Relaxed structures from a DFT study of an N dangling bond (backed by three Ga) near the interface of SiO2 on the polar faces of GaN

They can include metastable forms and reference structures, such as a clean host or a free molecule. Learned potentials proposed many of the starting structures, and made any amorphous part.

A reaction's end (Ga79H8N75O73Si33), relaxed in r2SCAN:
268
Lattice="11.4786 0 0 -0.4415 11.4701 0 0.483 -0.349 25.1699" pbc="T T T"
N 2.288 8.862 0.428
N 8.478 7.233 0.534
N 4.605 11.133 0.574
N 9.386 4.212 0.709
N 3.24 5.749 0.68
N 0.128 6.487 0.714
N 5.419 8.059 0.687
N 1.878 0.459 0.826
N 6.274 4.967 0.785
N 10.311 1.207 0.914
N 7.201 1.968 0.888
N 4.13 2.729 0.861
N 1.005 3.482 0.872
N 10.698 9.575 0.859
N 7.722 10.382 0.852
Ga 4.062 9.393 1.212
Ga 3.728 0.948 1.287
Ga 8.048 5.468 1.326
Ga 1.892 7.064 1.26
Ga 10.275 7.749 1.279
Ga 7.204 8.586 1.349
Ga 1.024 10.098 1.34
Ga 6.75 0.153 1.373
Ga 8.975 2.455 1.448
Ga 2.819 3.958 1.376
Ga 11.137 4.752 1.386
Ga 4.982 6.258 1.4
Ga 0.571 1.711 1.503
Ga 5.832 3.21 1.474
Ga 9.452 10.91 1.513
N 1.902 7.06 3.243
N 4.09 9.336 3.212
N 6.751 0.144 3.337
N 3.674 0.899 3.307
N 2.768 3.998 3.343
N 11.148 4.74 3.335
N 8.07 5.518 3.285
N 4.984 6.284 3.324
N 10.257 7.788 3.26
N 7.192 8.556 3.292
N 1.022 10.082 3.293
N 0.586 1.687 3.422
N 8.957 2.457 3.396
N 5.878 3.221 3.412
N 9.417 10.863 3.432
Ga 3.211 5.775 3.944
Ga 0.128 6.536 3.915
Ga 5.411 8.075 3.932
Ga 2.352 8.828 3.931
Ga 4.538 11.105 3.946
Ga 1.923 0.392 3.963
Ga 10.293 1.188 4.032
Ga 7.185 1.928 3.998
Ga 4.087 2.694 3.956
Ga 1.015 3.488 3.987
Ga 9.383 4.253 3.983
Ga 6.314 5.011 3.981
Ga 8.512 7.285 3.957
Ga 10.744 9.557 3.958
Ga 7.631 10.342 3.978
N 1.897 0.389 5.92
N 7.175 1.927 5.94
N 4.081 2.702 5.929
N 1.001 3.47 5.924
N 9.374 4.255 5.928
N 6.306 5.015 5.928
N 3.23 5.771 5.892
N 0.131 6.531 5.885
N 8.507 7.289 5.914
N 5.427 8.063 5.9
N 2.353 8.835 5.894
N 10.749 9.566 5.909
N 7.635 10.335 5.932
N 4.547 11.1 5.917
N 10.288 1.174 5.977
Ga 3.656 0.907 6.546
Ga 8.938 2.459 6.542
Ga 5.855 3.225 6.547
Ga 2.757 3.998 6.547
Ga 11.155 4.738 6.535
Ga 1.912 7.045 6.508
Ga 10.275 7.799 6.546
Ga 6.753 0.142 6.566
Ga 0.599 1.681 6.566
Ga 8.054 5.518 6.598
Ga 4.984 6.281 6.571
Ga 7.188 8.559 6.577
Ga 4.113 9.324 6.573
Ga 1.02 10.09 6.576
Ga 9.416 10.829 6.55
N 1.932 7.047 8.437
N 6.765 0.141 8.526
N 3.646 0.905 8.503
N 0.609 1.671 8.526
N 8.922 2.455 8.471
N 5.846 3.23 8.499
N 2.723 4.011 8.493
N 11.145 4.717 8.48
N 4.991 6.275 8.536
N 10.266 7.799 8.498
N 7.199 8.56 8.542
N 4.129 9.318 8.548
N 9.436 10.813 8.5
N 8.035 5.511 8.562
N 1.019 10.093 8.555
Ga 10.271 1.176 9.02
Ga 0.163 6.522 9.006
Ga 7.164 1.951 9.133
Ga 4.052 2.73 9.063
Ga 9.376 4.221 9.134
Ga 2.338 8.796 9.145
Ga 4.546 11.135 9.125
Ga 1.912 0.398 9.226
Ga 0.982 3.462 9.186
Ga 6.265 4.985 9.239
Ga 3.217 5.772 9.178
Ga 8.514 7.285 9.203
Ga 5.461 8.029 9.208
Ga 10.749 9.545 9.209
Ga 7.675 10.345 9.171
N 10.235 1.184 10.899
N 3.988 2.758 10.949
N 0.226 6.521 10.873
N 7.125 1.955 11.085
N 9.359 4.203 11.074
N 3.229 5.764 11.102
N 2.376 8.797 11.095
N 7.741 10.367 11.12
N 4.535 11.151 11.11
N 0.904 3.431 11.212
N 8.511 7.268 11.181
N 5.486 8.049 11.232
N 10.791 9.486 11.248
N 1.93 0.404 11.29
N 6.217 4.954 11.253
Ga 4.13 9.341 11.484
Ga 11.108 4.841 11.609
Ga 6.799 0.158 11.703
Ga 3.748 1.047 11.744
Ga 0.437 1.574 11.701
Ga 8.922 2.414 11.672
Ga 5.719 3.118 11.727
Ga 10.351 7.595 11.672
Ga 9.539 10.906 11.683
Ga 2.722 3.999 11.796
Ga 8.018 5.447 11.771
Ga 1.897 6.996 11.79
Ga 7.273 8.616 11.887
Ga 1.094 10.03 11.916
Ga 4.915 6.264 11.959
O 10.633 6.033 13.065
O 10.953 0.313 13.193
O 4.87 2.032 13.211
H 2.737 3.937 13.321
H 1.687 6.919 13.298
O 6.642 -0.168 13.444
O 8.933 1.981 13.435
O 8.178 5.302 13.563
O 7.408 8.932 13.682
O 1.448 9.739 13.663
O 4.807 6.354 13.788
Si 9.601 5.568 14.246
Si 9.818 0.917 14.258
Si 7.069 10.349 14.402
Si 4.948 2.406 14.815
O 8.49 11.114 14.759
O 6.053 3.614 14.878
O 3.176 8.067 14.904
Si 2.377 9.473 14.936
O 3.529 10.631 14.942
O 10.126 4.233 14.968
Si 3.94 6.657 15.117
O 3.503 2.901 15.347
O 2.82 5.477 15.325
O 9.623 6.811 15.287
O 10.579 1.666 15.472
O 5.415 1.177 15.747
O 0.973 3.496 15.682
O 6.09 10.219 15.703
Si 10.886 3.192 15.938
Si 2.485 4.016 15.934
O 7.373 5.809 16.042
Si 4.723 11.054 15.964
Si 6.773 4.285 16.169
O 1.524 9.53 16.296
Si 8.516 6.919 16.446
O 4.796 6.769 16.534
O 7.895 3.261 16.709
O 8.159 8.492 16.657
O 10.48 9.821 16.847
O 5.618 4.421 17.307
O 10.344 3.334 17.477
O 2.603 4.112 17.523
Si 0.476 9.546 17.496
Si 8.998 9.62 17.482
O 4.21 10.75 17.468
O 8.095 10.951 17.671
Si 5.274 5.919 17.853
O 9.118 6.455 17.878
Si 8.814 3.177 18.051
O 0.523 8.128 18.3
O 0.883 10.749 18.519
O 6.604 6.411 18.692
O 8.564 1.793 18.829
Si 2.751 4.861 18.927
O 4.065 5.815 18.916
Si 4.845 -0.198 18.988
Si 7.98 0.295 18.977
O 9.345 9.164 19.006
O 6.386 0.269 19.102
O 8.352 4.34 19.094
Si 8.137 5.949 19.069
O 3.943 1.141 19.196
O 1.471 5.796 19.245
Si 0.986 7.294 19.613
Si 1.142 -0.146 20.026
O 2.923 3.642 19.958
O 3.982 10.058 20.004
O 1.564 1.412 20.165
Si 3.062 2.06 20.205
O 2.231 8.071 20.291
Si 9.388 10.081 20.35
O 8.098 11.046 20.326
O 8.593 6.588 20.478
O 10.649 11.083 20.46
O 11.215 7.127 20.649
Si 2.831 9.415 20.965
O 1.652 10.523 21.058
Si 9.761 7.355 21.302
O 9.445 8.936 21.476
O 3.832 2.033 21.622
O 5.553 0.028 22.169
O 3.198 9.028 22.515
Si 4.714 1.266 22.701
O 9.686 6.766 22.84
O 5.009 4.543 23.442
O 5.78 8.979 23.352
H 2.787 3.053 23.546
O 11.118 4.545 23.539
O 2.387 5.146 23.465
O 1.104 7.606 23.466
O 9.767 2.232 23.636
O 8.433 4.453 23.59
O 1.109 1.163 23.712
O 5.71 2.129 23.687
O 7.004 6.557 23.695
Ga 5.62 10.722 23.74
O 7.807 -0.217 23.817
O 3.685 0.538 23.758
O 4.32 6.952 23.785
O 8.308 8.647 23.841
Si 2.217 8.694 23.79
O 9.915 10.65 23.825
Ga 0.786 5.877 23.926
O 1.386 10.093 23.919
Ga 6.691 4.489 24.023
Si 8.585 7.083 23.976
Ga 10.844 0.894 24.115
H 3.18 2.759 24.096
Si 9.826 3.769 24.063
Si 3.823 5.421 24.057
Si 5.755 7.616 24.097
Si 2.217 0.152 24.239
Si 8.45 10.187 24.258
H 5.178 2.309 24.561
H 7.687 1.584 25.033
H 1.475 3.06 25.022
H 11.144 9.352 25.013

A reaction's end (Ga79H8N75O73Si33), relaxed in r2SCAN:
268
Lattice="11.4786 0 0 -0.4415 11.4701 0 0.483 -0.349 25.1699" pbc="T T T"
N 2.297 8.886 0.427
N 8.511 7.288 0.548
N 4.601 11.137 0.609
N 9.403 4.247 0.734
N 3.254 5.769 0.746
N 0.159 6.509 0.72
N 5.441 8.078 0.726
N 6.297 5.022 0.79
N 7.722 10.428 0.847
N 1.872 0.478 0.885
N 10.316 1.231 0.928
N 7.217 1.991 0.872
N 4.166 2.717 0.935
N 1.006 3.485 0.876
N 10.71 9.612 0.853
Ga 4.068 9.385 1.233
Ga 8.08 5.519 1.344
Ga 1.926 7.082 1.253
Ga 10.315 7.777 1.28
Ga 6.754 0.18 1.385
Ga 3.722 0.903 1.35
Ga 2.797 4.01 1.358
Ga 11.162 4.783 1.387
Ga 4.971 6.292 1.425
Ga 7.216 8.624 1.358
Ga 1.033 10.107 1.355
Ga 0.563 1.735 1.538
Ga 8.991 2.486 1.455
Ga 5.906 3.263 1.47
Ga 9.457 10.934 1.513
N 4.098 9.352 3.232
N 6.758 0.167 3.345
N 3.687 0.92 3.332
N 2.784 3.996 3.341
N 11.166 4.758 3.342
N 8.085 5.543 3.299
N 1.914 7.078 3.257
N 10.273 7.81 3.265
N 7.206 8.582 3.302
N 1.033 10.096 3.308
N 0.59 1.705 3.45
N 8.962 2.478 3.403
N 5.886 3.243 3.399
N 5 6.3 3.352
N 9.425 10.881 3.434
Ga 3.22 5.785 3.943
Ga 0.144 6.556 3.921
Ga 5.425 8.092 3.945
Ga 2.36 8.837 3.948
Ga 1.925 0.406 3.98
Ga 10.294 1.205 4.045
Ga 7.193 1.949 4.007
Ga 4.1 2.717 3.982
Ga 1.029 3.506 3.999
Ga 9.401 4.274 3.989
Ga 6.328 5.034 3.993
Ga 8.528 7.311 3.965
Ga 10.752 9.575 3.968
Ga 7.641 10.364 3.987
Ga 4.551 11.115 3.965
N 1.905 0.403 5.933
N 7.181 1.943 5.945
N 4.093 2.716 5.942
N 1.011 3.484 5.936
N 9.384 4.268 5.935
N 6.317 5.025 5.938
N 3.238 5.781 5.897
N 0.138 6.545 5.894
N 8.516 7.305 5.922
N 5.437 8.077 5.912
N 2.361 8.848 5.91
N 10.756 9.581 5.919
N 7.642 10.351 5.94
N 4.556 11.113 5.929
N 10.293 1.188 5.988
Ga 11.164 4.752 6.544
Ga 1.919 7.055 6.516
Ga 6.762 0.157 6.576
Ga 3.663 0.919 6.558
Ga 0.606 1.696 6.575
Ga 8.945 2.475 6.551
Ga 5.866 3.239 6.563
Ga 2.766 4.013 6.559
Ga 8.065 5.532 6.605
Ga 4.991 6.293 6.575
Ga 10.285 7.812 6.554
Ga 7.197 8.573 6.586
Ga 4.122 9.335 6.584
Ga 1.027 10.102 6.588
Ga 9.423 10.843 6.561
N 1.937 7.054 8.444
N 6.771 0.151 8.533
N 3.651 0.914 8.511
N 0.615 1.68 8.535
N 8.927 2.464 8.479
N 5.852 3.239 8.51
N 2.729 4.02 8.502
N 11.15 4.726 8.489
N 4.997 6.284 8.54
N 10.272 7.808 8.505
N 9.441 10.823 8.509
N 8.042 5.519 8.569
N 7.205 8.569 8.55
N 4.136 9.326 8.556
N 1.025 10.102 8.565
Ga 10.276 1.185 9.029
Ga 0.169 6.531 9.016
Ga 7.17 1.959 9.144
Ga 4.058 2.739 9.072
Ga 9.382 4.229 9.143
Ga 4.552 11.143 9.133
Ga 1.917 0.407 9.234
Ga 0.988 3.472 9.194
Ga 6.271 4.994 9.245
Ga 3.224 5.781 9.185
Ga 8.521 7.294 9.209
Ga 5.466 8.036 9.215
Ga 2.344 8.803 9.151
Ga 10.753 9.553 9.216
Ga 7.68 10.354 9.179
N 10.239 1.19 10.908
N 0.228 6.526 10.883
N 3.991 2.763 10.955
N 7.128 1.959 11.094
N 9.363 4.206 11.082
N 3.234 5.769 11.107
N 2.381 8.799 11.099
N 7.743 10.371 11.126
N 4.537 11.155 11.111
N 0.909 3.438 11.22
N 8.516 7.27 11.186
N 5.488 8.051 11.238
N 10.791 9.489 11.248
N 1.933 0.408 11.299
N 6.22 4.957 11.256
Ga 4.134 9.346 11.49
Ga 11.111 4.846 11.621
Ga 6.8 0.162 11.71
Ga 0.443 1.581 11.703
Ga 8.925 2.417 11.683
Ga 5.721 3.121 11.73
Ga 10.353 7.6 11.681
Ga 9.54 10.908 11.691
Ga 3.753 1.05 11.754
Ga 2.727 4.005 11.802
Ga 8.02 5.45 11.774
Ga 1.902 7 11.797
Ga 7.275 8.617 11.888
Ga 1.093 10.031 11.913
Ga 4.92 6.265 11.968
O 10.629 6.032 13.078
O 10.938 0.295 13.204
O 4.862 2.012 13.209
H 2.746 3.94 13.325
H 1.69 6.904 13.303
O 8.917 1.962 13.441
O 6.182 11.282 13.444
O 8.171 5.296 13.564
O 7.406 8.918 13.683
O 1.427 9.701 13.653
O 4.815 6.322 13.797
Si 9.802 0.899 14.265
Si 9.593 5.556 14.253
Si 7.053 10.331 14.403
Si 4.929 2.379 14.815
O 8.467 11.102 14.77
O 6.036 3.585 14.881
O 3.188 8.043 14.888
Si 2.36 9.432 14.922
O 3.496 10.608 14.934
O 10.111 4.212 14.964
Si 3.939 6.629 15.121
O 3.482 2.874 15.337
O 2.811 5.455 15.322
O 9.608 6.786 15.307
O 10.564 1.647 15.479
O 5.39 1.147 15.744
O 0.956 3.482 15.676
O 6.063 10.189 15.693
Si 10.87 3.175 15.939
Si 2.47 3.994 15.928
O 7.354 5.772 16.044
Si 4.696 11.023 15.952
Si 6.754 4.251 16.176
O 1.487 9.452 16.268
O 4.78 6.736 16.547
Si 8.488 6.883 16.456
O 7.878 3.226 16.709
O 8.104 8.45 16.654
O 10.432 9.755 16.811
O 5.6 4.385 17.313
O 10.327 3.316 17.478
O 2.592 4.08 17.515
Si 0.425 9.452 17.455
Si 8.954 9.58 17.463
O 4.183 10.709 17.453
O 8.06 10.917 17.656
Si 5.254 5.881 17.866
O 9.088 6.427 17.89
Si 8.797 3.146 18.051
O 0.457 8.022 18.237
O 0.839 10.633 18.491
O 6.582 6.37 18.709
O 8.546 1.755 18.819
Si 2.729 4.816 18.928
O 4.042 5.77 18.926
Si 4.813 -0.238 18.971
Si 7.946 0.264 18.961
O 9.303 9.124 18.985
O 6.351 0.245 19.093
O 8.332 4.302 19.097
Si 8.115 5.911 19.085
O 3.908 1.098 19.177
O 1.444 5.741 19.243
Si 0.95 7.243 19.574
O 2.896 3.582 19.944
Si 1.096 -0.215 19.974
O 1.46 1.36 20.006
O 3.964 10.013 19.984
Si 2.953 1.99 20.144
O 2.185 8.063 20.208
Si 9.344 10.041 20.327
O 8.056 11.008 20.311
O 10.611 11.029 20.434
O 8.582 6.537 20.498
O 11.197 7.104 20.635
Si 2.798 9.373 20.933
O 1.637 10.508 21.023
Si 9.75 7.331 21.298
O 9.404 8.906 21.456
O 3.552 1.852 21.625
O 5.276 -0.155 22.267
O 3.146 8.905 22.468
Si 4.589 1.223 22.647
O 9.718 6.796 22.855
H 5.371 3.201 23.092
O 5.718 2.243 23.18
O 5.209 4.595 23.253
O 2.405 5.371 23.273
O 5.72 8.931 23.398
O 8.524 4.533 23.594
O 11.19 4.558 23.585
O 0.96 7.739 23.576
O 9.77 2.275 23.666
O 7.066 6.626 23.725
O 7.729 -0.21 23.799
O 1.123 1.235 23.765
Si 2.196 8.72 23.789
O 8.331 8.709 23.832
Ga 5.561 10.665 23.788
O 9.882 10.728 23.802
Ga 0.828 5.941 23.902
O 4.384 6.76 23.888
O 1.517 10.201 23.887
O 3.696 0.833 23.97
Ga 6.813 4.713 24.032
Si 3.799 5.132 24.038
Si 8.641 7.16 23.994
Ga 10.859 0.944 24.129
Si 9.879 3.812 24.086
Si 5.716 7.566 24.141
Si 8.427 10.248 24.247
Si 2.246 0.25 24.304
H 3.459 3.648 24.343
H 7.718 1.608 25.017
H 1.488 3.062 25.024
H 11.161 9.363 25.003
H 4.67 2.386 25.085

A reaction's end (Ga79H8N75O73Si33), relaxed in r2SCAN:
268
Lattice="11.4786 0 0 -0.4415 11.4701 0 0.483 -0.349 25.1699" pbc="T T T"
N 2.298 8.855 0.437
N 8.455 7.208 0.512
N 4.589 11.12 0.606
N 9.374 4.187 0.705
N 6.244 4.887 0.747
N 3.217 5.74 0.719
N 0.113 6.488 0.719
N 5.407 8.017 0.689
N 1.883 0.469 0.847
N 1.004 3.475 0.85
N 10.705 9.57 0.827
N 7.716 10.36 0.845
N 10.308 1.194 0.908
N 7.191 1.931 0.899
N 4.105 2.729 0.968
Ga 4.068 9.354 1.22
Ga 8.008 5.439 1.272
Ga 1.875 7.069 1.268
Ga 10.248 7.742 1.257
Ga 7.194 8.554 1.328
Ga 1.024 10.096 1.319
Ga 6.753 0.119 1.389
Ga 3.713 0.889 1.353
Ga 8.971 2.436 1.441
Ga 2.757 4.002 1.439
Ga 11.117 4.746 1.364
Ga 4.992 6.208 1.375
Ga 0.558 1.71 1.502
Ga 5.874 3.192 1.528
Ga 9.449 10.895 1.496
N 10.244 7.779 3.246
N 4.085 9.321 3.221
N 6.746 0.124 3.348
N 3.672 0.894 3.333
N 11.14 4.727 3.321
N 8.053 5.499 3.26
N 4.98 6.259 3.315
N 1.892 7.051 3.251
N 7.184 8.54 3.281
N 1.016 10.074 3.281
N 0.577 1.681 3.422
N 8.945 2.441 3.393
N 5.862 3.194 3.441
N 2.76 3.981 3.371
N 9.412 10.849 3.419
Ga 0.113 6.526 3.906
Ga 8.501 7.264 3.94
Ga 5.407 8.053 3.925
Ga 2.342 8.819 3.932
Ga 10.737 9.543 3.949
Ga 1.906 0.38 3.968
Ga 10.282 1.173 4.028
Ga 7.184 1.903 4.013
Ga 4.077 2.683 4.005
Ga 0.993 3.478 4
Ga 9.369 4.244 3.966
Ga 6.309 5 3.984
Ga 3.209 5.774 3.95
Ga 7.63 10.318 3.974
Ga 4.537 11.082 3.962
N 1.89 0.38 5.922
N 7.169 1.914 5.949
N 0.992 3.461 5.931
N 9.366 4.244 5.918
N 6.299 5.001 5.931
N 3.224 5.762 5.897
N 0.122 6.521 5.879
N 8.5 7.276 5.903
N 5.42 8.049 5.898
N 2.345 8.828 5.895
N 10.743 9.556 5.903
N 7.63 10.321 5.93
N 4.54 11.088 5.927
N 10.281 1.162 5.974
N 4.072 2.692 5.955
Ga 8.934 2.45 6.542
Ga 11.143 4.73 6.534
Ga 1.901 7.037 6.507
Ga 10.265 7.789 6.54
Ga 9.41 10.817 6.55
Ga 6.75 0.126 6.573
Ga 3.647 0.891 6.56
Ga 0.59 1.671 6.57
Ga 5.853 3.215 6.559
Ga 2.745 3.993 6.559
Ga 8.049 5.508 6.595
Ga 4.979 6.271 6.575
Ga 7.183 8.545 6.574
Ga 4.107 9.309 6.576
Ga 1.011 10.079 6.578
N 1.926 7.04 8.435
N 6.761 0.131 8.53
N 3.64 0.895 8.512
N 0.603 1.662 8.527
N 8.918 2.448 8.47
N 5.841 3.222 8.507
N 2.715 4.005 8.501
N 11.137 4.709 8.479
N 4.985 6.267 8.539
N 10.259 7.792 8.494
N 7.194 8.551 8.54
N 9.431 10.805 8.5
N 8.029 5.503 8.56
N 4.124 9.309 8.551
N 1.013 10.086 8.557
Ga 10.265 1.167 9.021
Ga 0.156 6.515 9.004
Ga 7.161 1.942 9.137
Ga 4.046 2.722 9.069
Ga 9.369 4.214 9.134
Ga 2.332 8.789 9.147
Ga 4.542 11.125 9.132
Ga 1.904 0.391 9.233
Ga 0.973 3.454 9.19
Ga 6.261 4.978 9.243
Ga 3.211 5.767 9.182
Ga 8.508 7.278 9.203
Ga 5.457 8.021 9.211
Ga 10.744 9.537 9.212
Ga 7.67 10.334 9.174
N 10.229 1.178 10.899
N 0.223 6.516 10.869
N 3.984 2.754 10.953
N 7.122 1.95 11.086
N 9.353 4.2 11.074
N 3.223 5.76 11.106
N 2.37 8.793 11.097
N 7.737 10.36 11.122
N 4.532 11.145 11.116
N 0.898 3.424 11.215
N 8.507 7.264 11.181
N 5.482 8.045 11.233
N 1.926 0.401 11.291
N 6.213 4.949 11.256
N 10.788 9.481 11.254
Ga 4.125 9.334 11.49
Ga 11.103 4.837 11.607
Ga 6.797 0.154 11.708
Ga 3.745 1.042 11.746
Ga 0.431 1.568 11.711
Ga 8.919 2.41 11.672
Ga 5.717 3.113 11.73
Ga 10.347 7.589 11.674
Ga 9.535 10.901 11.685
Ga 2.716 3.994 11.799
Ga 8.014 5.444 11.772
Ga 1.891 6.993 11.791
Ga 7.269 8.612 11.894
Ga 1.093 10.028 11.923
Ga 4.911 6.261 11.962
O 10.629 6.038 13.058
O 10.962 0.324 13.192
O 4.881 2.037 13.211
H 2.729 3.935 13.323
H 1.676 6.928 13.3
O 6.649 -0.165 13.45
O 8.936 1.985 13.437
O 8.178 5.305 13.563
O 7.405 8.932 13.688
O 1.469 9.768 13.669
O 4.805 6.364 13.788
Si 9.602 5.576 14.245
Si 9.825 0.924 14.259
Si 7.077 10.353 14.409
Si 4.961 2.421 14.814
O 8.503 11.114 14.754
O 6.059 3.635 14.871
O 3.175 8.078 14.901
Si 2.393 9.494 14.946
O 10.135 4.242 14.96
O 3.551 10.644 14.96
Si 3.938 6.668 15.118
O 3.51 2.909 15.335
O 2.82 5.485 15.324
O 9.629 6.825 15.276
O 10.583 1.676 15.473
O 5.437 1.198 15.748
O 0.98 3.504 15.68
O 6.106 10.236 15.717
Si 10.892 3.204 15.935
Si 2.493 4.021 15.93
O 7.378 5.835 16.034
Si 4.742 11.078 15.98
Si 6.782 4.309 16.162
O 1.546 9.558 16.309
Si 8.526 6.942 16.439
O 4.792 6.784 16.532
O 7.905 3.283 16.698
O 8.192 8.52 16.654
O 10.507 9.869 16.855
O 5.627 4.44 17.299
O 10.35 3.355 17.473
O 2.624 4.104 17.516
Si 0.5 9.587 17.512
Si 9.027 9.648 17.487
O 4.233 10.798 17.489
O 8.116 10.973 17.678
Si 5.274 5.933 17.851
O 9.123 6.47 17.868
Si 8.818 3.2 18.047
O 0.525 8.161 18.304
O 0.917 10.789 18.535
O 6.604 6.437 18.681
O 8.576 1.817 18.828
Si 2.751 4.861 18.918
O 4.065 5.817 18.912
Si 4.879 -0.184 19.02
Si 8.013 0.313 18.99
O 9.379 9.191 19.009
O 6.423 0.267 19.142
O 8.338 4.362 19.08
Si 8.136 5.972 19.058
O 1.46 5.795 19.201
O 3.995 1.155 19.276
Si 0.994 7.295 19.595
O 2.909 3.653 19.96
O 4.029 10.043 20.006
Si 1.199 -0.145 20.065
O 2.274 8.039 20.242
O 1.652 1.394 20.286
Si 3.131 2.094 20.287
H 11.134 3.85 20.256
O 8.151 11.074 20.337
Si 9.434 10.099 20.36
O 8.602 6.618 20.456
O 10.698 11.097 20.485
O 11.236 7.131 20.651
H 10.806 3.537 20.845
Si 2.875 9.37 20.942
O 1.683 10.457 21.061
Si 9.773 7.358 21.297
O 9.482 8.945 21.477
O 3.967 2.187 21.665
O 5.348 0.03 22.333
O 3.251 8.926 22.467
Si 4.836 1.471 22.804
O 9.663 6.748 22.821
O 5.734 8.956 23.408
O 4.918 4.463 23.509
O 1.124 7.647 23.505
O 6.052 2.232 23.571
O 9.781 2.228 23.613
O 8.364 4.411 23.633
O 11.062 4.588 23.551
O 2.326 5.04 23.561
O 1.119 1.187 23.728
O 6.975 6.559 23.655
O 7.788 -0.25 23.802
O 4.278 6.905 23.8
O 8.323 8.632 23.83
Si 2.292 8.7 23.777
O 9.913 10.65 23.824
Ga 5.601 10.695 23.781
O 3.699 1.035 23.948
Ga 0.762 5.899 23.927
Si 8.53 7.046 23.94
O 1.645 10.199 23.871
Ga 6.604 4 23.967
Ga 10.855 0.891 24.104
Si 9.79 3.765 24.051
Si 3.776 5.378 24.091
Si 5.736 7.555 24.088
Si 8.446 10.167 24.243
Si 2.312 0.278 24.256
H 7.645 1.55 25.043
H 1.497 3.073 24.996
H 11.132 9.341 24.98
H 4.665 2.404 25.123
